Relaxed structures from a DFT study of Al at the Σ7 (321)[-111] symmetric tilt grain boundary in bcc Mo

They can include metastable forms and reference structures, such as a clean host or a free molecule. Learned potentials proposed many of the starting structures, and made any amorphous part.

A periodic cell (AlMo149), relaxed in r2SCAN with the first 20 atoms held:
150
Lattice="7.2764 6.8065 0 -6.3669 6.8065 0 0 0 25.7458" pbc="T T T"
Mo -0.894 1.156 0.536
Mo -4.533 7.961 0.536
Mo -1.804 7.962 0.536
Mo 0.925 7.962 0.536
Mo 3.654 7.962 0.536
Mo -1.869 3.673 0.943
Mo 0.859 3.672 0.943
Mo 3.588 3.673 0.943
Mo -0.05 10.479 0.943
Mo 2.678 10.479 0.943
Mo 0.036 1.312 23.963
Mo -3.602 8.119 23.963
Mo -0.873 8.119 23.963
Mo 1.855 8.119 23.963
Mo 4.584 8.119 23.963
Mo -2.767 5.698 24.999
Mo -0.039 5.698 24.999
Mo 2.69 5.698 24.999
Mo 5.419 5.698 24.999
Mo 1.78 12.504 24.999
Mo -5.472 5.998 2.043
Mo -2.742 5.998 2.046
Mo -0.012 5.998 2.041
Mo 2.716 5.998 2.043
Mo 5.445 5.998 2.042
Mo -0.017 1.687 2.894
Mo -3.656 8.494 2.9
Mo -0.924 8.493 2.897
Mo 1.804 8.495 2.898
Mo 4.533 8.495 2.897
Mo -3.644 4.076 3.638
Mo -0.915 4.071 3.638
Mo 1.815 4.074 3.638
Mo -1.821 10.88 3.636
Mo 0.906 10.879 3.639
Mo -4.572 6.512 4.542
Mo -1.842 6.509 4.536
Mo 0.885 6.509 4.536
Mo 3.618 6.51 4.538
Mo 6.345 6.512 4.541
Mo -1.837 2.147 5.376
Mo 0.891 2.144 5.377
Mo 2.712 8.948 5.374
Mo -2.746 8.95 5.368
Mo -0.025 8.951 5.379
Mo -2.742 4.564 6.196
Mo -0.014 4.57 6.193
Mo 2.718 4.564 6.179
Mo -0.919 11.368 6.19
Mo 1.807 11.367 6.193
Mo -3.652 7 7.044
Mo -0.917 7 7.048
Mo 1.809 7.007 7.045
Mo -0.016 0.197 7.054
Mo 4.534 6.999 7.051
Mo -0.929 2.618 7.915
Mo 1.797 2.623 7.889
Mo -1.848 9.433 7.925
Mo 0.9 9.428 7.909
Mo 3.624 9.431 7.925
Mo -4.563 5.033 8.706
Mo -1.831 5.034 8.699
Mo 0.908 5.021 8.698
Mo 3.624 5.043 8.683
Mo -0.002 11.854 8.7
Mo -2.725 7.479 9.549
Mo -5.433 7.542 9.582
Mo 0.004 7.494 9.553
Mo 2.727 7.497 9.57
Mo 5.456 7.497 9.573
Mo -2.721 3.078 10.53
Mo -0.026 3.094 10.535
Mo -0.849 9.865 10.501
Mo 1.815 9.879 10.531
Al 2.778 3.065 10.55
Mo 4.475 5.424 11.092
Mo -3.688 5.478 11.092
Mo -0.952 5.498 11.095
Mo 1.759 5.494 11.102
Mo 0.854 12.29 11.098
Mo -0.899 1.099 12.116
Mo -1.836 7.928 12.083
Mo 0.94 7.904 12.122
Mo 3.668 7.91 12.116
Mo -4.559 7.882 12.158
Mo -2.752 5.665 13.41
Mo -0.034 5.668 13.41
Mo 2.702 5.679 13.423
Mo 5.432 5.681 13.418
Mo 1.8 12.482 13.411
Mo -1.781 3.145 13.817
Mo 0.941 3.142 13.83
Mo 2.77 9.948 13.794
Mo -2.696 9.96 13.807
Mo 0.032 9.964 13.805
Mo -4.533 7.623 14.927
Mo -1.809 7.632 14.908
Mo 0.915 7.634 14.915
Mo 3.644 7.629 14.918
Mo 6.376 7.623 14.918
Mo -3.628 5.124 15.767
Mo -0.9 5.128 15.767
Mo 1.826 5.128 15.773
Mo 4.555 5.129 15.768
Mo 0.919 11.93 15.771
Mo 0.002 2.738 16.508
Mo 2.731 2.742 16.512
Mo -0.912 9.549 16.506
Mo 1.817 9.549 16.509
Mo 4.546 9.547 16.509
Mo -5.435 7.108 17.411
Mo -2.706 7.109 17.411
Mo 0.018 7.109 17.41
Mo 2.747 7.109 17.41
Mo 5.477 7.108 17.411
Mo -1.802 4.665 18.247
Mo 0.925 4.665 18.247
Mo 3.655 4.667 18.246
Mo 0.016 11.472 18.246
Mo 2.745 11.472 18.247
Mo -0.902 2.245 19.065
Mo 1.828 2.245 19.064
Mo -1.811 9.052 19.064
Mo 0.917 9.052 19.063
Mo 3.646 9.051 19.064
Mo -3.626 6.608 19.924
Mo -0.897 6.608 19.922
Mo 1.83 6.608 19.923
Mo 4.559 6.608 19.923
Mo 0.921 13.415 19.923
Mo -2.715 4.178 20.791
Mo 0.014 4.178 20.793
Mo 2.742 4.178 20.792
Mo -0.896 10.985 20.791
Mo 1.833 10.984 20.791
Mo 0.915 1.767 21.574
Mo -2.723 8.574 21.573
Mo 0.005 8.574 21.573
Mo 2.734 8.575 21.573
Mo 5.462 8.574 21.573
Mo -4.547 6.103 22.436
Mo -1.818 6.103 22.436
Mo 0.909 6.104 22.436
Mo 3.638 6.104 22.436
Mo 6.367 6.103 22.435
Mo -0.917 3.726 23.406
Mo 1.812 3.727 23.406
Mo -1.827 10.533 23.406
Mo 0.902 10.533 23.407
Mo 3.63 10.533 23.407

A periodic cell (AlMo149), relaxed in r2SCAN with the first 20 atoms held:
150
Lattice="7.2764 6.8065 0 -6.3669 6.8065 0 0 0 25.7458" pbc="T T T"
Mo -0.894 1.156 0.536
Mo -4.533 7.961 0.536
Mo -1.804 7.962 0.536
Mo 0.925 7.962 0.536
Mo 3.654 7.962 0.536
Mo -1.869 3.673 0.943
Mo 0.859 3.672 0.943
Mo 3.588 3.673 0.943
Mo -0.05 10.479 0.943
Mo 2.678 10.479 0.943
Mo 0.036 1.312 23.963
Mo -3.602 8.119 23.963
Mo -0.873 8.119 23.963
Mo 1.855 8.119 23.963
Mo 4.584 8.119 23.963
Mo -2.767 5.698 24.999
Mo -0.039 5.698 24.999
Mo 2.69 5.698 24.999
Mo 5.419 5.698 24.999
Mo 1.78 12.504 24.999
Mo -5.472 6.001 2.043
Mo -2.744 6.001 2.043
Mo -0.015 6.001 2.043
Mo 2.715 6.001 2.043
Mo 5.442 6.001 2.045
Mo -0.019 1.692 2.897
Mo -3.656 8.497 2.896
Mo -0.928 8.498 2.896
Mo 1.801 8.497 2.896
Mo 4.53 8.498 2.897
Mo -3.647 4.078 3.635
Mo -0.918 4.078 3.636
Mo 1.811 4.077 3.636
Mo -1.827 10.884 3.636
Mo 0.901 10.884 3.636
Mo -4.575 6.514 4.538
Mo -1.847 6.513 4.538
Mo 0.883 6.515 4.536
Mo 3.61 6.514 4.536
Mo 6.341 6.514 4.537
Mo -1.844 2.151 5.373
Mo 0.885 2.151 5.371
Mo -2.755 8.956 5.373
Mo -0.025 8.956 5.372
Mo 2.704 8.957 5.372
Mo -2.743 4.569 6.191
Mo -0.015 4.568 6.191
Mo 2.713 4.57 6.19
Mo -0.923 11.377 6.189
Mo 1.804 11.376 6.191
Mo -0.929 7.012 7.046
Mo 1.8 7.014 7.047
Mo 4.53 7.014 7.048
Mo -0.017 0.209 7.051
Mo -3.657 7.015 7.051
Mo -0.928 2.633 7.917
Mo 1.803 2.636 7.924
Mo -1.838 9.443 7.914
Mo 0.89 9.442 7.915
Mo 3.619 9.441 7.917
Mo -4.558 5.042 8.698
Mo -1.831 5.043 8.698
Mo 0.897 5.047 8.7
Mo 3.625 5.047 8.692
Mo -0.009 11.856 8.698
Mo -5.464 7.516 9.566
Mo -2.73 7.513 9.559
Mo -0.005 7.514 9.557
Mo 2.72 7.518 9.56
Mo 5.447 7.514 9.564
Mo -2.726 3.083 10.539
Mo -0.001 3.077 10.528
Mo 2.74 3.085 10.533
Mo -0.905 9.893 10.514
Mo 1.823 9.887 10.523
Mo -3.684 5.497 11.089
Mo -0.956 5.502 11.095
Mo 1.772 5.497 11.087
Mo 4.502 5.503 11.078
Mo 0.871 12.31 11.092
Mo -0.881 1.101 12.127
Mo -4.504 7.926 12.123
Mo -1.789 7.9 12.098
Mo 0.935 7.926 12.117
Mo 3.665 7.914 12.131
Mo -2.759 5.649 13.405
Mo 5.41 5.591 13.407
Mo -0.021 5.677 13.412
Mo 2.688 5.698 13.408
Mo 1.788 12.477 13.41
Mo -1.77 3.136 13.819
Mo 0.867 3.171 13.802
Mo 0.085 9.921 13.833
Al -2.726 9.956 13.758
Mo 2.75 9.952 13.815
Mo -1.812 7.607 14.931
Mo 0.921 7.615 14.927
Mo 3.646 7.617 14.917
Mo 6.363 7.604 14.9
Mo -4.524 7.659 14.893
Mo -3.629 5.119 15.762
Mo -0.905 5.125 15.768
Mo 1.833 5.116 15.78
Mo 4.549 5.11 15.775
Mo 0.928 11.931 15.765
Mo -0.001 2.728 16.513
Mo 2.729 2.731 16.532
Mo -0.912 9.543 16.517
Mo 1.826 9.537 16.519
Mo 4.553 9.539 16.508
Mo -5.438 7.105 17.398
Mo -2.706 7.101 17.411
Mo 0.025 7.098 17.416
Mo 2.751 7.104 17.414
Mo 5.48 7.097 17.408
Mo -1.802 4.66 18.244
Mo 0.926 4.665 18.246
Mo 0.022 11.468 18.246
Mo 2.748 11.467 18.245
Mo 3.659 4.663 18.259
Mo -0.899 2.243 19.064
Mo 1.83 2.242 19.064
Mo -1.807 9.049 19.07
Mo 0.918 9.049 19.062
Mo 3.651 9.046 19.065
Mo -3.626 6.608 19.917
Mo -0.896 6.605 19.926
Mo 1.831 6.606 19.927
Mo 4.563 6.606 19.922
Mo 0.923 13.413 19.92
Mo -2.715 4.177 20.791
Mo 0.015 4.174 20.791
Mo 2.743 4.176 20.793
Mo -0.892 10.982 20.794
Mo 1.835 10.982 20.79
Mo 0.914 1.765 21.575
Mo -2.724 8.572 21.572
Mo 0.007 8.572 21.574
Mo 2.736 8.572 21.574
Mo 5.464 8.572 21.573
Mo -4.547 6.103 22.436
Mo -1.819 6.102 22.434
Mo 0.911 6.102 22.438
Mo 3.639 6.102 22.437
Mo 6.368 6.102 22.437
Mo -0.917 3.726 23.405
Mo 1.812 3.726 23.406
Mo -1.826 10.533 23.407
Mo 0.903 10.533 23.407
Mo 3.631 10.533 23.408

A slab (AlMo149), relaxed in r2SCAN with the first 20 atoms held:
150
Lattice="7.2764 6.8065 0 -6.3669 6.8065 0 0 0 37.22" pbc="T T F"
Mo 0.014 1.483 17.141
Mo -3.624 8.29 17.141
Mo -0.895 8.29 17.141
Mo 1.833 8.29 17.141
Mo 4.562 8.29 17.141
Mo -2.746 5.765 18.059
Mo -0.018 5.765 18.059
Mo 2.711 5.765 18.059
Mo 5.44 5.765 18.059
Mo 1.801 12.571 18.059
Mo -0.871 1.008 19.441
Mo -4.51 7.814 19.441
Mo -1.781 7.814 19.441
Mo 0.948 7.814 19.441
Mo 3.676 7.814 19.441
Mo -1.858 3.556 19.504
Mo 0.871 3.555 19.504
Mo 3.599 3.556 19.504
Mo -0.039 10.362 19.504
Mo 2.69 10.362 19.504
Al 2.699 5.795 6.395
Mo -2.76 5.769 6.508
Mo -0.099 5.776 6.53
Mo 5.498 5.784 6.516
Mo 1.829 12.577 6.508
Mo -1.853 3.376 7.248
Mo 0.924 3.433 7.247
Mo -0.032 10.19 7.244
Mo 2.683 10.194 7.245
Mo -2.711 10.155 7.251
Mo 0.959 7.711 7.938
Mo -0.888 0.964 7.953
Mo -4.541 7.762 7.955
Mo -1.816 7.771 7.964
Mo 3.684 7.785 7.977
Mo -3.601 5.332 8.83
Mo -0.89 5.327 8.83
Mo 4.545 5.335 8.787
Mo 0.946 12.139 8.828
Mo 1.828 5.319 8.884
Mo 0.035 2.892 9.648
Mo -2.69 2.892 9.656
Mo 2.776 2.893 9.656
Mo -0.862 9.703 9.651
Mo 1.858 9.706 9.655
Mo -5.424 7.273 10.502
Mo -2.698 7.28 10.504
Mo 0.028 7.284 10.498
Mo 2.759 7.273 10.507
Mo 5.489 7.273 10.505
Mo -1.807 4.834 11.378
Mo 0.926 4.83 11.354
Mo 3.657 4.829 11.371
Mo 0.006 11.64 11.361
Mo 2.741 11.637 11.372
Mo -0.899 2.406 12.192
Mo 1.827 2.407 12.199
Mo -1.809 9.21 12.203
Mo 0.918 9.21 12.201
Mo 3.646 9.204 12.195
Mo -3.632 6.78 13.043
Mo -0.899 6.774 13.035
Mo 1.825 6.779 13.033
Mo 4.556 6.779 13.037
Mo 0.918 13.585 13.04
Mo -2.715 4.348 13.893
Mo 0.012 4.346 13.906
Mo 2.739 4.348 13.888
Mo -0.894 11.154 13.893
Mo 1.832 11.154 13.892
Mo 0.918 1.927 14.704
Mo -2.718 8.732 14.703
Mo 0.01 8.732 14.705
Mo 2.738 8.733 14.704
Mo 5.465 8.731 14.706
Mo -4.547 6.284 15.543
Mo -1.821 6.285 15.546
Mo 0.911 6.285 15.543
Mo 3.637 6.284 15.542
Mo 6.368 6.285 15.542
Mo -0.894 3.864 16.469
Mo 1.837 3.862 16.48
Mo -1.805 10.671 16.472
Mo 0.924 10.67 16.473
Mo 3.652 10.669 16.474
Mo -2.748 5.811 20.867
Mo -0.02 5.811 20.867
Mo 2.709 5.811 20.867
Mo 5.438 5.811 20.867
Mo 1.8 12.617 20.867
Mo 0.006 1.532 21.752
Mo -3.632 8.338 21.752
Mo -0.903 8.338 21.752
Mo 1.826 8.338 21.752
Mo 4.554 8.338 21.752
Mo -3.627 3.908 22.44
Mo -0.898 3.907 22.44
Mo 1.831 3.908 22.44
Mo -1.808 10.714 22.44
Mo 0.921 10.714 22.44
Mo -4.56 6.334 23.367
Mo -1.831 6.334 23.366
Mo 0.897 6.334 23.366
Mo 3.626 6.334 23.366
Mo 6.355 6.334 23.367
Mo -1.828 1.973 24.19
Mo 0.901 1.973 24.19
Mo -2.738 8.779 24.19
Mo -0.009 8.779 24.19
Mo 2.72 8.779 24.19
Mo -2.731 4.388 25.006
Mo -0.003 4.388 25.006
Mo 2.726 4.388 25.006
Mo -0.912 11.194 25.006
Mo 1.817 11.194 25.006
Mo -0.005 0.014 25.859
Mo -3.643 6.82 25.859
Mo -0.914 6.82 25.859
Mo 1.814 6.82 25.859
Mo 4.543 6.82 25.859
Mo -0.893 2.456 26.722
Mo 1.836 2.456 26.722
Mo -1.802 9.263 26.722
Mo 0.927 9.263 26.722
Mo 3.655 9.263 26.722
Mo -4.521 4.882 27.568
Mo -1.793 4.882 27.568
Mo 0.936 4.882 27.568
Mo 3.665 4.882 27.568
Mo 0.026 11.688 27.568
Mo -5.437 7.317 28.402
Mo -2.708 7.317 28.402
Mo 0.02 7.317 28.402
Mo 2.749 7.317 28.402
Mo 5.478 7.317 28.402
Mo -2.731 2.937 29.27
Mo -0.003 2.937 29.27
Mo 2.726 2.937 29.27
Mo -0.912 9.743 29.27
Mo 1.817 9.744 29.27
Mo -3.691 5.363 29.975
Mo -0.963 5.362 29.975
Mo 1.766 5.362 29.975
Mo 4.495 5.363 29.975
Mo 0.857 12.169 29.975
Mo -4.572 7.761 30.718
Mo -1.843 7.761 30.719
Mo 0.886 7.761 30.719
Mo 3.614 7.761 30.719
Mo 6.343 7.761 30.719

A slab (AlMo149), relaxed in r2SCAN with the first 20 atoms held:
150
Lattice="7.2764 6.8065 0 -6.3669 6.8065 0 0 0 37.22" pbc="T T F"
Mo 0.014 1.483 17.141
Mo -3.624 8.29 17.141
Mo -0.895 8.29 17.141
Mo 1.833 8.29 17.141
Mo 4.562 8.29 17.141
Mo -2.746 5.765 18.059
Mo -0.018 5.765 18.059
Mo 2.711 5.765 18.059
Mo 5.44 5.765 18.059
Mo 1.801 12.571 18.059
Mo -0.871 1.008 19.441
Mo -4.51 7.814 19.441
Mo -1.781 7.814 19.441
Mo 0.948 7.814 19.441
Mo 3.676 7.814 19.441
Mo -1.858 3.556 19.504
Mo 0.871 3.555 19.504
Mo 3.599 3.556 19.504
Mo -0.039 10.362 19.504
Mo 2.69 10.362 19.504
Mo -2.734 5.775 6.504
Mo -0.006 5.775 6.504
Mo 2.723 5.775 6.504
Mo 5.452 5.775 6.504
Mo 1.814 12.582 6.504
Mo -1.852 3.376 7.246
Mo 0.877 3.376 7.246
Mo 3.605 3.376 7.246
Mo -0.033 10.182 7.246
Mo 2.695 10.182 7.246
Mo -4.536 7.758 7.955
Mo -1.808 7.758 7.955
Mo 0.921 7.758 7.955
Mo 3.649 7.758 7.955
Mo 6.378 7.758 7.955
Mo -3.6 5.329 8.821
Mo -0.871 5.329 8.821
Mo 1.857 5.329 8.821
Mo 4.586 5.329 8.821
Mo 0.948 12.136 8.821
Mo -2.687 2.898 9.653
Mo 0.042 2.898 9.653
Mo 2.771 2.898 9.653
Mo -0.868 9.705 9.653
Mo 1.861 9.705 9.653
Mo -5.423 7.271 10.501
Mo -2.695 7.271 10.501
Mo 0.034 7.271 10.501
Mo 2.763 7.271 10.501
Mo 5.492 7.271 10.501
Mo -1.807 4.832 11.369
Mo 0.922 4.832 11.369
Mo 3.651 4.832 11.369
Mo 0.013 11.639 11.369
Mo 2.741 11.639 11.369
Mo -0.898 2.403 12.2
Mo 1.831 2.403 12.2
Mo -1.808 9.209 12.2
Mo 0.921 9.209 12.2
Mo 3.65 9.209 12.2
Mo -3.63 6.78 13.039
Mo -0.901 6.78 13.039
Mo 1.827 6.78 13.039
Mo 4.556 6.78 13.039
Mo 0.918 13.587 13.039
Mo -2.714 4.348 13.892
Mo 0.015 4.348 13.892
Mo 2.744 4.348 13.891
Mo -0.894 11.154 13.892
Mo 1.834 11.154 13.892
Mo 0.92 1.928 14.705
Mo -2.718 8.734 14.705
Mo 0.011 8.734 14.705
Mo 2.739 8.734 14.705
Mo 5.468 8.734 14.705
Mo -4.545 6.285 15.543
Mo -1.817 6.285 15.542
Mo 0.912 6.285 15.542
Mo 3.641 6.285 15.542
Mo 6.369 6.285 15.542
Mo -0.895 3.864 16.473
Mo 1.833 3.865 16.474
Mo -1.804 10.67 16.473
Mo 0.924 10.671 16.473
Mo 3.653 10.671 16.473
Mo -2.745 5.809 20.866
Mo -0.021 5.81 20.864
Mo 2.712 5.809 20.863
Mo 5.44 5.808 20.864
Mo 1.803 12.616 20.864
Mo 0.011 1.527 21.752
Mo -3.63 8.333 21.754
Mo -0.901 8.335 21.753
Mo 1.829 8.335 21.751
Mo 4.559 8.335 21.752
Mo -3.622 3.905 22.439
Mo -0.893 3.904 22.437
Mo 1.833 3.903 22.425
Mo -1.807 10.711 22.442
Mo 0.927 10.712 22.438
Mo -4.552 6.327 23.367
Mo -1.826 6.331 23.366
Mo 0.906 6.327 23.369
Mo 3.63 6.33 23.365
Mo 6.363 6.329 23.365
Mo -1.822 1.968 24.191
Mo 0.906 1.972 24.195
Mo -2.732 8.78 24.193
Mo -0.002 8.779 24.186
Mo 2.727 8.776 24.188
Mo -2.716 4.381 25.007
Mo 0.01 4.388 25.006
Mo 2.737 4.387 25.013
Mo -0.901 11.19 24.997
Mo 1.819 11.191 25.013
Mo 4.548 6.82 25.846
Mo 0.001 0.01 25.856
Mo -3.637 6.814 25.86
Mo -0.907 6.82 25.862
Mo 1.819 6.826 25.856
Mo -0.885 2.448 26.726
Mo 1.837 2.449 26.727
Mo -1.794 9.258 26.715
Mo 0.94 9.253 26.714
Mo 3.666 9.264 26.72
Mo 3.664 4.869 27.514
Mo -4.508 4.88 27.556
Mo -1.784 4.88 27.574
Mo 0.939 4.875 27.566
Mo 0.005 11.692 27.581
Mo -5.42 7.324 28.404
Mo -2.696 7.312 28.405
Mo 0.035 7.319 28.392
Mo 2.784 7.283 28.41
Mo 5.485 7.314 28.387
Mo -0.887 9.723 29.247
Mo -2.722 2.948 29.275
Mo 0.009 2.942 29.282
Mo 2.758 2.98 29.263
Mo 1.831 9.741 29.26
Mo -3.688 5.363 29.988
Mo -0.936 5.364 29.98
Mo 1.748 5.38 29.966
Mo 0.924 12.146 29.951
Al 4.522 5.308 30.124
Mo -1.825 7.745 30.703
Mo 6.276 7.69 30.693
Mo -4.577 7.759 30.702
Mo 0.914 7.797 30.721
Mo 3.569 7.808 30.723

A slab (AlMo150), relaxed in r2SCAN with the first 20 atoms held:
151
Lattice="7.2764 6.8065 0 -6.3669 6.8065 0 0 0 37.22" pbc="T T F"
Mo 0.014 1.483 17.141
Mo -3.624 8.29 17.141
Mo -0.895 8.29 17.141
Mo 1.833 8.29 17.141
Mo 4.562 8.29 17.141
Mo -2.746 5.765 18.059
Mo -0.018 5.765 18.059
Mo 2.711 5.765 18.059
Mo 5.44 5.765 18.059
Mo 1.801 12.571 18.059
Mo -0.871 1.008 19.441
Mo -4.51 7.814 19.441
Mo -1.781 7.814 19.441
Mo 0.948 7.814 19.441
Mo 3.676 7.814 19.441
Mo -1.858 3.556 19.504
Mo 0.871 3.555 19.504
Mo 3.599 3.556 19.504
Mo -0.039 10.362 19.504
Mo 2.69 10.362 19.504
Al 0.042 1.379 5.689
Mo -2.74 5.761 6.48
Mo -0.018 5.775 6.499
Mo 2.75 5.793 6.521
Mo 5.508 5.866 6.464
Mo 1.825 12.576 6.468
Mo -1.83 3.35 7.197
Mo 0.896 3.391 7.215
Mo -2.733 10.203 7.234
Mo -0.033 10.212 7.23
Mo 2.716 10.157 7.251
Mo -4.51 7.755 7.899
Mo -1.804 7.77 7.945
Mo 0.902 7.762 7.954
Mo 3.618 7.755 7.984
Mo 6.337 7.733 8.061
Mo -3.587 5.32 8.813
Mo -0.869 5.328 8.801
Mo 1.864 5.34 8.831
Mo 4.571 5.316 8.838
Mo 0.953 12.132 8.827
Mo -2.692 2.91 9.666
Mo 0.046 2.899 9.666
Mo 2.769 2.897 9.65
Mo -0.865 9.713 9.65
Mo 1.856 9.714 9.656
Mo -5.414 7.267 10.508
Mo -2.697 7.275 10.489
Mo 0.026 7.275 10.496
Mo 2.754 7.273 10.501
Mo 5.486 7.267 10.516
Mo -1.807 4.833 11.368
Mo 0.919 4.83 11.361
Mo 3.654 4.83 11.36
Mo 0.017 11.641 11.372
Mo 2.744 11.644 11.372
Mo -0.895 2.403 12.199
Mo 1.836 2.404 12.197
Mo -1.805 9.209 12.199
Mo 0.922 9.209 12.2
Mo 3.649 9.213 12.2
Mo -3.625 6.78 13.041
Mo -0.901 6.78 13.036
Mo 1.827 6.779 13.039
Mo 4.554 6.781 13.043
Mo 0.922 13.588 13.041
Mo -2.712 4.347 13.891
Mo 0.015 4.349 13.892
Mo 2.741 4.347 13.897
Mo -0.894 11.154 13.891
Mo 1.835 11.155 13.892
Mo 0.92 1.927 14.705
Mo -2.717 8.735 14.705
Mo 0.01 8.735 14.706
Mo 2.738 8.735 14.709
Mo 5.469 8.735 14.705
Mo -4.544 6.285 15.542
Mo -1.816 6.285 15.543
Mo 0.91 6.285 15.543
Mo 3.641 6.285 15.544
Mo 6.368 6.284 15.546
Mo -0.895 3.864 16.474
Mo 1.835 3.864 16.471
Mo -1.804 10.669 16.475
Mo 0.924 10.671 16.474
Mo 3.653 10.671 16.475
Mo -2.749 5.811 20.866
Mo -0.02 5.81 20.866
Mo 2.708 5.81 20.867
Mo 5.436 5.811 20.867
Mo 1.798 12.617 20.866
Mo 0.005 1.531 21.751
Mo -3.633 8.338 21.751
Mo -0.904 8.338 21.751
Mo 1.824 8.338 21.751
Mo 4.553 8.338 21.751
Mo -3.629 3.907 22.439
Mo -0.9 3.907 22.439
Mo 1.829 3.907 22.439
Mo -1.81 10.713 22.439
Mo 0.919 10.713 22.439
Mo -4.562 6.332 23.366
Mo -1.833 6.332 23.366
Mo 0.895 6.332 23.366
Mo 3.624 6.332 23.366
Mo 6.353 6.332 23.366
Mo -1.831 1.972 24.189
Mo 0.898 1.971 24.189
Mo -2.74 8.778 24.189
Mo -0.011 8.778 24.189
Mo 2.717 8.778 24.189
Mo -2.734 4.386 25.005
Mo -0.005 4.386 25.005
Mo 2.724 4.386 25.005
Mo -0.915 11.193 25.005
Mo 1.814 11.193 25.005
Mo -0.007 0.012 25.858
Mo -3.646 6.818 25.858
Mo -0.917 6.818 25.858
Mo 1.812 6.818 25.858
Mo 4.54 6.818 25.858
Mo -0.895 2.454 26.72
Mo 1.833 2.454 26.72
Mo -1.805 9.261 26.72
Mo 0.924 9.261 26.72
Mo 3.652 9.261 26.72
Mo -4.525 4.88 27.567
Mo -1.796 4.88 27.567
Mo 0.933 4.88 27.567
Mo 3.662 4.88 27.567
Mo 0.023 11.686 27.567
Mo -5.44 7.315 28.401
Mo -2.711 7.315 28.401
Mo 0.017 7.315 28.401
Mo 2.746 7.315 28.401
Mo 5.475 7.315 28.401
Mo -2.735 2.935 29.269
Mo -0.006 2.935 29.269
Mo 2.723 2.935 29.269
Mo -0.916 9.742 29.269
Mo 1.813 9.741 29.269
Mo -3.695 5.36 29.973
Mo -0.966 5.36 29.973
Mo 1.763 5.36 29.973
Mo 4.491 5.36 29.973
Mo 0.853 12.166 29.973
Mo -4.576 7.758 30.717
Mo -1.847 7.758 30.717
Mo 0.881 7.758 30.717
Mo 3.61 7.758 30.717
Mo 6.338 7.758 30.717
